Relaxed structures: amorphous Ge50Se30S20

A learned potential made each cell by melting and quenching, and DFT then relaxed it at 0 K.

A cell of the glass, with its volume free (50 Ge, 20 S and 30 Se atoms), relaxed in r2SCAN+rVV10:
100
Lattice="13.5998 0 0 0 13.5998 0 0 0 13.5998" pbc="T T T"
Ge 11.691 11.305 0.141
Se 9.285 1.896 0.204
Se 5.268 5.277 0.178
Se 0.325 4.174 0.317
Ge 6.947 2.341 0.475
Se 10.762 6.118 0.82
Se 1.93 7.345 0.804
Ge 2.399 9.708 1.1
Ge 10.356 13.34 1.203
Se 1.928 13.231 1.321
S 5.844 0.399 1.404
Ge 6.621 11.711 1.416
Ge 4.862 9.848 1.505
Ge 8.437 6.567 1.599
Se 12.128 1.279 1.95
Ge 1.765 3.913 2.329
Ge 7.585 4.105 2.267
Ge 3.451 6.023 2.467
Ge 2.61 1.411 2.848
Se 11.116 9.398 2.901
Ge 13.447 12.848 2.97
Se 1.242 10.05 3.114
Se 5.314 8.252 3.234
Ge 0.128 7.722 3.372
Ge 7.991 11.328 3.401
Se 9.522 13.161 3.433
Ge 5.104 0.985 3.559
Se 9.312 3.141 3.606
S 13.485 3.945 3.557
Ge 9.326 7.815 3.568
Se 5.631 3.423 3.794
S 2.15 6.629 4.429
S 1.246 0.542 4.473
Ge 3.229 8.78 4.803
Ge 6.402 12.623 4.836
Ge 7.758 9.25 4.929
Ge 11.597 10.106 5.13
Ge 9.978 6.062 5.223
Se 4.347 11.421 5.292
Ge 0.222 2.561 5.42
Ge 7.646 3.368 5.437
Se 7.547 5.875 5.456
Se 12.152 12.313 5.691
Se 13.462 8.766 5.806
S 2.374 3.207 6.008
Ge 11.405 4.035 6.161
S 9.815 9.726 6.492
Ge 2.041 5.297 6.805
Se 9.361 0.771 7.048
S 13.211 5.306 7.098
Ge 0.649 11.946 7.13
Ge 7.208 13.21 7.13
Ge 10.435 7.551 7.155
Se 5.676 1.423 7.339
Se 3.687 8.136 7.308
Ge 4.723 10.265 7.399
Ge 3.474 0.232 7.554
Ge 6.007 6.747 7.822
S 0.029 0.479 7.928
Ge 12.87 7.479 7.941
S 5.018 4.585 8.006
Se 6.902 9.78 8.117
Ge 8.106 2.656 8.334
S 10.434 3.762 8.467
S 8.903 7.229 8.82
S 3.839 11.662 8.891
Ge 7.159 11.936 9.341
Ge 10.39 0.249 9.394
Se 13.225 10.762 9.452
S 3.248 1.363 9.573
Ge 1.152 0.774 9.833
Ge 9.85 5.481 9.8
Se 9.591 11.394 9.766
Ge 4.693 4.888 10.166
S 8.415 1.173 10.348
Se 5.626 7.067 10.387
Ge 0.366 8.517 10.525
Se 2.329 5.458 10.602
Se 13.552 2.604 10.747
Se 11.919 6.087 10.803
Ge 5.231 10.834 10.828
S 2.638 9.208 11.125
Ge 0.562 12.254 11.079
Se 8.355 4.536 11.36
Ge 9.978 2.565 11.474
Ge 1.678 3.677 12.036
S 9.177 8.645 12.088
Ge 5.305 3.402 12.222
Ge 9.639 10.88 12.241
S 12.351 13.03 12.238
Ge 3.812 7.283 12.403
Se 4.123 12.339 12.428
Ge 2.193 10.968 12.509
Ge 11.088 7.545 12.563
S 12.785 9.008 12.742
S 3.32 2.405 12.842
Se 7.515 11.948 12.764
Ge 7.144 6.88 12.956
S 5.645 8.812 13.245
Ge 0.134 1.164 13.591

A cell of the glass, with its volume free (50 Ge, 20 S and 30 Se atoms), relaxed in r2SCAN+rVV10:
100
Lattice="13.555 0 0 0 13.555 0 0 0 13.555" pbc="T T T"
Ge 1.752 0.54 0.016
Se 6.283 7.892 0.025
Ge 4.26 3.078 0.055
S 10.373 6.588 0.117
Ge 4.485 9.38 0.177
Se 9.933 3.087 0.283
S 2.355 4.214 0.292
Ge 1.298 7.942 0.442
Se 4.876 11.677 0.521
Ge 7.363 11.743 0.806
S 10.525 13.072 1.338
Se 13.403 6.459 1.66
Ge 8.76 7.727 1.652
S 0.02 10.714 1.768
S 2.946 8.828 1.918
Ge 12.222 0.943 2.039
Se 5.226 2.128 1.997
Se 2.44 0.012 2.23
S 7.889 5.449 2.262
Ge 9.627 3.838 2.531
S 4.652 5.726 2.486
Ge 10.808 10.573 2.485
Ge 0.254 12.762 2.813
Ge 1.654 3.257 2.947
S 7.058 12.8 3.001
Ge 8.392 1.258 3.253
S 10.261 8.117 3.38
Se 6.15 9.627 3.402
Ge 4.119 3.688 3.489
Ge 3.152 7.008 3.529
Ge 8.275 10.847 3.498
Ge 1.001 5.602 3.565
Ge 11.037 5.886 3.666
Ge 11.631 2.345 4.228
Ge 7.265 5.606 4.476
Se 10.301 0.115 4.635
Se 0.571 1.919 4.877
Se 2.613 11.054 4.862
Ge 6.377 7.889 4.982
Se 12.879 5.875 5.24
Ge 0.39 11.937 5.159
Se 12.766 9.821 5.333
Ge 4.591 12.733 5.445
Se 7.17 1.939 5.45
Ge 5.648 3.862 5.454
S 4.168 7.57 5.518
Se 9.417 5.646 5.612
Ge 8.628 10.531 5.992
Se 3.66 1.303 6.377
Ge 9.332 3.111 6.496
Ge 10.968 10.298 6.827
Se 7.389 8.731 7.003
Ge 9.62 0.445 7.086
Ge 2.95 9.998 7.17
Ge 1.016 2.469 7.295
Se 2.062 5.076 7.263
S 8 12.26 7.345
Ge 0.258 13.294 7.267
S 4.814 11.52 7.504
Ge 4.566 5.191 7.571
Se 12.129 3.228 7.9
Se 11.494 12.476 7.852
S 8.324 4.057 8.377
Se 13.043 7.3 8.439
Se 1.404 11.537 8.617
Ge 4.227 1.153 8.715
Ge 11.051 5.448 8.837
Ge 11.347 8.911 8.919
Se 6.569 0.718 9.265
Ge 3.649 12.268 9.422
Se 4.359 3.486 9.532
Ge 1.866 3.954 9.525
Ge 8.602 10.982 9.556
Ge 1.413 8.114 9.923
Ge 4.841 9.291 9.914
Se 5.735 6.916 9.984
S 9.938 1.318 10.11
Ge 12.238 2.293 10.241
Ge 7.909 2.745 10.239
Se 12.17 10.609 10.305
S 9.888 7.851 10.362
S 1.56 5.967 10.936
S 6.721 10.666 10.903
Se 11.676 4.619 11.127
Ge 9.348 12.942 11.21
Ge 5.632 12.802 11.465
Ge 13.426 9.038 11.83
S 3.36 9.222 11.806
Ge 9.376 4.848 12.215
Ge 5.121 6.32 12.173
S 3.447 1.385 12.327
Ge 11.084 8.252 12.29
S 1.589 12.271 12.289
Se 6.118 4.216 12.685
Se 7.627 0.224 12.82
Ge 11.153 12.212 12.843
Ge 2.758 6.235 12.877
Ge 13.408 11.15 13.127
Se 13.236 1.745 13.548
Se 9.957 10.101 13.486

A cell of the glass, with its volume free (50 Ge, 20 S and 30 Se atoms), relaxed in r2SCAN+rVV10:
100
Lattice="13.5752 0 0 0 13.5752 0 0 0 13.5752" pbc="T T T"
S 11.397 8.445 0.022
Ge 6.983 12.306 0.143
S 10.368 4.063 0.222
Ge 0.733 2.188 0.46
Se 9.538 11.523 0.515
Se 0.783 10.934 0.577
Se 7.011 6.14 0.792
Ge 13.175 7.271 0.825
Se 4.686 3.155 0.867
Ge 8.588 9.326 1.141
Se 3.427 7.368 1.191
Ge 12.647 4.03 1.28
Ge 1.457 8.763 1.49
Se 6.203 10.206 1.495
Ge 8.144 1.63 1.563
Ge 2.142 12.568 1.839
Ge 9.175 5.33 1.944
Se 10.4 1.036 2.013
S 6.762 13.562 2.092
S 0.883 0.845 2.381
Se 1.686 4.256 2.66
S 12.283 6.519 2.75
Ge 9.957 12.377 2.778
Ge 12.019 9.34 2.871
Ge 4.179 4.727 3.009
Se 7.733 3.484 3.101
S 12.126 11.87 3.106
Se 9.488 8.965 3.365
Ge 6.258 10.499 3.929
Se 4.32 2.249 4.042
Ge 1.891 8.907 3.957
Ge 2.507 11.348 4.029
Ge 11.908 2.93 4.07
Ge 0.69 6.106 4.101
Ge 1.728 2.301 4.294
Se 5.962 8.205 4.429
Ge 8.437 11.537 4.629
Ge 9.54 3.513 4.921
Se 4.652 11.97 4.881
S 9.296 5.749 5.054
Se 13.329 9.22 5.143
Se 8.266 0.334 5.212
S 1.217 12.568 5.391
Se 3.409 5.821 5.488
Ge 12.607 11.733 5.471
Se 12.947 4.645 5.681
Ge 3.817 8.268 5.652
Se 12.193 1.103 5.773
Ge 11.264 6.539 6.008
Ge 5.601 5.083 6.317
Ge 4.844 2.578 6.409
Ge 6.965 1.382 6.925
Ge 8.951 10.781 6.961
S 3.327 0.99 7.116
Ge 8.828 2.965 7.29
Se 9.007 8.462 7.304
Ge 10.575 1.249 7.514
S 6.806 11.105 7.642
S 1.933 4.049 8.215
S 1.93 7.56 8.173
Ge 10.245 12.488 8.295
Ge 13.562 0.175 8.395
Ge 8.677 5.284 8.364
S 10.984 5.796 8.399
Ge 11.201 8.207 8.427
Ge 4.123 8.572 8.445
Ge 0.419 9.427 8.354
Se 5.323 6.09 8.634
Se 2.477 11.032 8.626
Ge 6.818 13.128 8.607
Ge 3.811 0.966 9.265
S 12.006 1.882 9.286
Ge 0.784 5.808 9.35
S 12.175 11.914 9.328
Ge 3.7 4.541 9.422
Se 5.21 2.761 9.89
S 5.08 12.879 10.036
Se 8.732 13.013 10.126
Se 1.668 1.115 10.34
S 10.331 8.978 10.548
Se 8.383 4.651 10.744
Ge 2.135 10.739 10.926
Se 0.466 8.991 11.007
Ge 4.659 8.334 11.062
Ge 10.951 0.797 11.159
S 6.944 8.583 11.232
Se 2.436 5.183 11.355
Ge 10.571 6.916 11.831
Ge 11.924 10.24 11.828
Ge 9.581 2.924 11.949
Ge 1.51 12.885 12.005
Se 3.972 10.276 12.3
Ge 4.136 6.497 12.639
Ge 5.821 4.551 12.711
Ge 3.044 2.299 12.815
Ge 8.219 7.557 12.774
Se 13.089 0.287 12.917
S 7.725 1.958 12.968
S 13.504 5.483 13.168
Se 3.438 13.463 13.44

A cell of the glass, with its volume free (50 Ge, 20 S and 30 Se atoms), relaxed in r2SCAN+rVV10:
100
Lattice="13.5448 0 0 0 13.5448 0 0 0 13.5448" pbc="T T T"
Se 0.102 0.858 0.128
Ge 1.458 7.488 0.111
S 4.028 9.716 0.208
Ge 6.891 3.989 0.314
Ge 7.495 10.474 0.303
S 12.173 4.302 0.994
Ge 6.804 12.829 0.991
Se 6.493 6.161 1.108
Se 12.08 8.063 1.129
Ge 11.861 2.101 1.272
S 1.148 11.275 1.382
Ge 8.824 6.93 1.493
Ge 8.636 0.84 1.832
Ge 1.512 5.69 1.993
Ge 1.643 0.575 2.099
S 7.688 9.066 2.079
S 4.214 2.964 2.204
Se 7.822 3.046 2.322
Ge 1.828 3.185 2.395
Ge 0.571 9.097 2.359
Se 5.054 12.456 2.515
Ge 12.565 11.928 2.596
Se 3.69 6.358 2.949
Ge 9.699 9.823 3.351
Ge 3.952 0.898 3.575
Ge 11.618 2.049 3.749
Se 9.946 0.245 3.806
S 0.263 6.49 3.848
S 0.177 13.533 3.769
S 12.742 10.069 4.108
Se 10.357 4.122 4.358
Ge 6.03 10.325 4.428
Ge 2.273 7.136 4.579
Se 9.633 7.669 4.604
S 8.249 11.167 4.664
Se 2.064 3.331 4.818
Se 2.788 9.51 4.79
Se 6.254 1.339 5.213
Se 5.897 7.74 5.42
Ge 13.455 2.6 5.486
Ge 0.683 10.347 5.941
Ge 8.794 1.786 6.198
Ge 5.619 3.646 6.18
Ge 11.833 4.315 6.206
Se 2.611 13.233 6.335
Ge 8.132 8.049 6.421
Se 12.113 12.787 6.685
Se 2.532 6.519 6.821
S 5.798 11.104 6.784
Ge 0.481 0.639 6.928
Ge 4.104 8.639 7.025
Ge 0.379 8.017 7.144
Ge 8.282 10.689 7.098
Ge 5.979 13.389 7.192
Se 7.611 3.601 7.716
S 11.189 9.797 7.748
Ge 8.475 5.947 7.763
Ge 12.445 6.091 7.824
Se 10.874 2.799 7.931
Se 8.284 13.497 7.899
Se 4.037 2.802 8.046
Ge 3.794 0.273 8.464
S 0.516 4.619 8.616
Ge 12.324 11.543 8.771
Ge 1.304 10.931 9.083
S 0.918 8.651 9.213
Se 0.74 1.031 9.315
Ge 12.82 2.886 9.275
Ge 10.416 6.194 9.302
S 6.999 6.74 9.308
Ge 10.343 8.683 9.524
Se 8.353 9.934 10.021
Se 3.721 7.097 10.071
Ge 4.983 2.991 10.284
S 11.176 12.702 10.34
Se 5.031 10.638 10.533
S 6.307 1.171 10.736
Ge 6.452 5.061 10.668
Ge 9.005 12.191 10.879
S 11.93 9.092 11.11
Ge 2.517 5.39 11.209
Se 11.854 3.068 11.388
S 1.197 10.803 11.549
Ge 2.853 2.832 11.591
Se 8.351 4.004 11.832
Se 0.274 6.221 11.783
Ge 10.524 5.537 11.86
Ge 5.27 6.82 11.974
Ge 3.351 11.108 12.146
Ge 5.815 9.278 12.377
S 9.003 7.582 12.657
Se 3.292 13.385 12.679
Ge 5.537 0.674 12.833
Ge 0.203 3.917 12.858
Ge 10.738 8.962 12.95
S 3.51 6.017 13.242
Ge 13.143 11.717 13.217
Se 9.754 11.12 13.37
Se 10.061 1.188 13.517
Ge 4.655 2.878 13.475

A cell of the glass, with its volume free (50 Ge, 20 S and 30 Se atoms), relaxed in r2SCAN+rVV10:
100
Lattice="13.6298 0 0 0 13.6298 0 0 0 13.6298" pbc="T T T"
Ge 7.861 8.812 0.009
S 10.171 8.949 0.223
S 11.6 12.817 0.311
Se 1.547 11.333 0.465
S 2.959 2.586 0.697
Se 6.353 4.488 0.813
Ge 3.887 4.611 0.824
Ge 5.528 1.182 0.925
Se 4.597 9.285 1.17
Ge 7.861 13.424 1.16
S 7.695 11.197 1.58
Ge 1.055 7.378 1.686
Se 9.896 5.501 1.79
Se 11.609 2.551 1.865
Ge 10.102 7.928 2.204
Ge 11.471 0.173 2.318
Ge 1.232 9.78 2.263
Se 4.313 12.923 2.351
Ge 5.685 10.905 2.535
Ge 2.807 5.893 2.638
Se 7.598 8.041 2.579
S 12.715 10.35 2.561
Ge 9.046 2.595 2.785
Ge 7.716 5.628 2.75
S 9.254 0.168 3.042
Se 5.902 2.351 3.208
S 13.251 6.912 3.472
Ge 13.579 13.094 3.51
Se 1.684 4.154 3.877
Ge 12.539 3.591 3.965
Se 4.431 6.805 4.13
Ge 11.804 8.751 4.051
Ge 5.027 0.493 4.335
Se 2.483 10.313 4.349
S 13.573 1.633 4.781
Ge 6.327 10.813 5.015
S 8.541 10.303 5.246
Se 9.319 3.159 5.256
Ge 7.721 5.058 5.375
S 3.233 1.191 5.473
Ge 0.542 5.752 5.472
Se 9.676 6.654 5.614
Se 12.62 12.032 5.625
Ge 5.152 3.93 5.722
Se 6.648 13.079 5.658
Ge 2.878 6.728 5.991
Ge 1.296 11.4 6.115
Ge 12.121 0.811 6.446
Ge 8.395 8.419 6.43
S 6.302 7.695 6.627
Ge 5.307 9.703 6.998
Ge 2.468 13.395 7.048
Se 12.866 8.362 7.383
Se 3.796 4.978 7.457
Se 5.969 2.245 7.562
Ge 3.14 8.616 7.581
Ge 8.461 2.593 7.748
Se 11.515 4.517 7.922
Ge 1.047 9.801 7.918
Ge 0.497 0.814 8.03
S 7.964 4.834 8.218
S 9.473 12.953 8.243
S 1.367 2.839 8.497
Se 8.797 9.008 8.751
Se 3.85 12.535 8.883
Ge 6.746 10.448 8.991
Ge 5.851 4.289 9.101
Ge 10.813 1.203 9.161
Ge 13.301 4.009 9.344
Ge 10.317 6.01 9.57
Ge 12.49 7.386 9.577
Ge 10.996 11.174 9.615
Se 3.669 7.672 9.684
Ge 7.935 12.506 9.791
S 0.704 5.943 9.941
Ge 6.791 7.438 9.975
Ge 0.47 12.926 10.031
Ge 0.977 10.471 10.267
S 7.237 0.789 10.731
S 11.954 13.1 10.675
S 6.215 9.517 10.931
Ge 3.7 0.17 10.992
S 4.32 2.27 10.972
S 12.495 2.874 11.115
Se 12.639 9.313 11.127
Ge 9.398 1.377 11.266
Ge 2.457 8.856 11.485
Se 9.19 11.285 11.552
Ge 11.188 4.682 11.656
Se 1.534 0.219 11.979
Ge 2.3 3.09 12.012
Ge 7.091 4.507 11.956
Se 8.188 6.696 11.956
Se 3.389 5.549 12.351
Se 5.088 12.458 12.434
Ge 0.853 6.766 12.638
Se 9.297 3.329 12.718
Ge 3.571 10.568 12.992
Ge 9.637 13.258 12.998
Se 12.411 5.626 13.467

A cell of the glass, with its volume free (50 Ge, 20 S and 30 Se atoms), relaxed in r2SCAN+rVV10:
100
Lattice="13.7104 0 0 0 13.7104 0 0 0 13.7104" pbc="T T T"
S 7.727 8.004 0.114
Se 11.01 1.911 0.317
Ge 13.558 10.88 0.455
Ge 2.784 13.585 0.626
Se 7.778 4.635 0.775
Se 8.13 11.769 1.046
Ge 12.258 6.466 1.217
Se 0.599 0.569 1.61
Se 4.971 9.764 1.576
S 4.923 5.957 1.781
Ge 6.317 7.717 1.801
Ge 0.153 4.532 2.037
Se 1.592 7.78 2.019
Ge 5.302 1.213 2.115
Ge 11.961 2.739 2.497
Ge 2.583 5.613 2.55
Se 10.247 6.721 2.743
Ge 6.487 11.292 2.729
Ge 13.534 11.321 2.925
Ge 7.849 3.851 2.969
Se 7.716 1.444 3.133
S 2.054 10.896 3.279
Ge 10.202 4.386 3.442
Se 4.111 2.79 3.68
Se 12.526 9.336 3.688
Ge 4.955 13.029 3.746
Se 11.242 0.766 3.935
Ge 6.896 8.168 4.158
Ge 5.804 4.495 4.288
Ge 1.24 8.64 4.306
Se 7.934 10.295 4.341
Ge 13.12 13.082 4.607
Se 4.605 8.39 4.855
Se 1.508 0.496 5.023
Se 2.186 5.596 5.026
Ge 10.104 8.107 4.96
Ge 2.89 12.184 4.989
S 8.042 6.803 5.467
Ge 7.802 1.357 5.71
Ge 11.097 4.545 5.716
Ge 4.408 6.105 5.733
S 5.843 13.603 5.787
S 12.93 3.31 5.893
Ge 4.458 1.936 6.177
S 6.468 3.296 6.253
Se 11.76 6.74 6.364
Ge 11.34 1.753 6.642
Se 12.614 11.963 6.609
S 9.788 3.573 7.214
Ge 5.754 9.8 7.191
Ge 3.507 10.968 7.257
Ge 13.312 0.352 7.824
S 2.25 9.17 7.858
Se 8.92 12.14 7.99
Ge 4.032 5.929 8.269
Ge 10.113 6.823 8.341
S 11.083 9.116 8.276
Ge 4.248 8.384 8.691
Se 6.498 1.313 8.981
Ge 6.875 11.175 8.959
Se 3.382 12.484 9.126
S 3.353 2.734 9.29
Se 6.132 5.342 9.487
Ge 9.963 10.628 9.493
Ge 1.085 12.93 9.51
Ge 9.156 1.436 9.646
Ge 2.047 4.643 9.767
Se 11.768 0.351 9.929
S 11.737 5.984 9.929
Ge 12.91 8.176 9.983
Se 0.16 2.913 10.071
Ge 5.369 3.111 10.054
S 0.051 10.966 10.165
Se 8.056 9.639 10.498
Ge 6.62 13.061 10.537
Ge 11.783 11.839 10.701
Se 9.152 3.669 10.931
Se 4.552 8.519 11.17
Ge 0.769 0.982 11.291
Ge 10.046 6.808 11.475
S 8.608 13.592 11.543
S 3.075 5.092 11.931
S 11.378 8.835 11.863
Ge 11.626 3.7 12.015
Ge 5.36 5.794 12.036
Se 0.93 7.619 12.191
S 5.728 3.113 12.252
S 2.707 1.35 12.427
Se 5.201 12.793 12.378
Ge 8.021 2.706 12.967
Ge 2.916 8.807 13.105
Ge 6.686 10.027 13.134
Se 1.919 11.432 13.109
Se 11.714 12.214 13.182
Ge 13.007 0.704 13.342
S 10.813 5.559 13.34
Ge 7.108 0.157 13.645
S 0.388 3.923 13.575
Ge 12.929 8.495 13.575
Ge 2.715 3.499 13.703
